Relaxed structures: CuAg2SnTe4

In CuAg2SnTe4, every Cu atom was replaced by Mn, Zn or Cd. Each began in the structure of CuAg2SnTe4, and the atoms and the lattice relaxed within its symmetry.

CuAg2SnTe4 (I-42m), relaxed in r2SCAN+rVV10 (our DFT code):
{"group": "I-42m", "cell": {"a": 6.101, "c": 13.025}, "sites": [["Ag", "4d", 0, 0.5, 0.25], ["Cu", "2a", 0, 0, 0], ["Sn", "2b", 0, 0, 0.5], ["Te", "8i", 0.2323, 0.2323, 0.121]]}

CuAg2SnTe4 (I-42m), relaxed in HSE06 (our DFT code):
{"group": "I-42m", "cell": {"a": 6.132, "c": 13.21}, "sites": [["Ag", "4d", 0, 0.5, 0.25], ["Cu", "2a", 0, 0, 0], ["Sn", "2b", 0, 0, 0.5], ["Te", "8i", 0.2359, 0.2359, 0.1199]]}

CuAg2SnTe4 (I-42m), relaxed in LDA (CP2K):
{"group": "I-42m", "cell": {"a": 6.085, "c": 12.764}, "sites": [["Ag", "4d", 0, 0.5, 0.25], ["Cu", "2a", 0, 0, 0], ["Sn", "2b", 0, 0, 0.5], ["Te", "8i", 0.2321, 0.2321, 0.1221]]}

MnAg2SnTe4 (I-42m), spin-polarized, relaxed in r2SCAN (our DFT code):
{"group": "I-42m", "cell": {"a": 6.369, "c": 13.016}, "sites": [["Ag", "4d", 0, 0.5, 0.25], ["Mn", "2a", 0, 0, 0], ["Sn", "2b", 0, 0, 0.5], ["Te", "8i", 0.2471, 0.2471, 0.1249]]}

MnAg2SnTe4 (I-42m), spin-polarized, relaxed in PBEsol (our DFT code):
{"group": "I-42m", "cell": {"a": 6.275, "c": 12.732}, "sites": [["Ag", "4d", 0, 0.5, 0.25], ["Mn", "2a", 0, 0, 0], ["Sn", "2b", 0, 0, 0.5], ["Te", "8i", 0.2372, 0.2372, 0.1259]]}

MnAg2SnTe4 (I-42m), spin-polarized, relaxed in r2SCAN+rVV10 (our DFT code):
{"group": "I-42m", "cell": {"a": 6.329, "c": 12.923}, "sites": [["Ag", "4d", 0, 0.5, 0.25], ["Mn", "2a", 0, 0, 0], ["Sn", "2b", 0, 0, 0.5], ["Te", "8i", 0.2464, 0.2464, 0.1253]]}

MnAg2SnTe4 (I-42m), spin-polarized, relaxed in HSE06 (our DFT code):
{"group": "I-42m", "cell": {"a": 6.395, "c": 13.064}, "sites": [["Ag", "4d", 0, 0.5, 0.25], ["Mn", "2a", 0, 0, 0], ["Sn", "2b", 0, 0, 0.5], ["Te", "8i", 0.2494, 0.2494, 0.6244]]}

ZnAg2SnTe4 (I-42m), relaxed in r2SCAN+rVV10 (our DFT code):
{"group": "I-42m", "cell": {"a": 6.233, "c": 13.01}, "sites": [["Ag", "4d", 0, 0.5, 0.25], ["Sn", "2b", 0, 0, 0.5], ["Te", "8i", 0.2407, 0.2407, 0.1235], ["Zn", "2a", 0, 0, 0]]}

ZnAg2SnTe4 (I-42m), relaxed in HSE06 (our DFT code):
{"group": "I-42m", "cell": {"a": 6.282, "c": 13.149}, "sites": [["Ag", "4d", 0, 0.5, 0.25], ["Sn", "2b", 0, 0, 0.5], ["Te", "8i", 0.2437, 0.2437, 0.1222], ["Zn", "2a", 0, 0, 0]]}

CdAg2SnTe4 (I-42m), held on the lattice of CuAg2SnTe4, relaxed in r2SCAN (our DFT code):
{"group": "I-42m", "cell": {"a": 6.146, "c": 13.084}, "sites": [["Ag", "4d", 0, 0.5, 0.25], ["Cd", "2a", 0, 0, 0], ["Sn", "2b", 0, 0, 0.5], ["Te", "8i", 0.2476, 0.2476, 0.6284]]}

CdAg2SnTe4 (I-42m), held on the lattice of CuAg2SnTe4, relaxed in PBEsol (our DFT code):
{"group": "I-42m", "cell": {"a": 6.103, "c": 12.842}, "sites": [["Ag", "4d", 0, 0.5, 0.25], ["Cd", "2a", 0, 0, 0], ["Sn", "2b", 0, 0, 0.5], ["Te", "8i", 0.2494, 0.2494, 0.6303]]}

CdAg2SnTe4 (I-42m), held on the lattice of CuAg2SnTe4, relaxed in r2SCAN+rVV10 (our DFT code):
{"group": "I-42m", "cell": {"a": 6.101, "c": 13.025}, "sites": [["Ag", "4d", 0, 0.5, 0.25], ["Cd", "2a", 0, 0, 0], ["Sn", "2b", 0, 0, 0.5], ["Te", "8i", 0.248, 0.248, 0.6287]]}

CdAg2SnTe4 (I-42m), held on the lattice of CuAg2SnTe4, relaxed in HSE06 (our DFT code):
{"group": "I-42m", "cell": {"a": 6.132, "c": 13.21}, "sites": [["Ag", "4d", 0, 0.5, 0.25], ["Cd", "2a", 0, 0, 0], ["Sn", "2b", 0, 0, 0.5], ["Te", "8i", 0.2467, 0.2467, 0.6273]]}
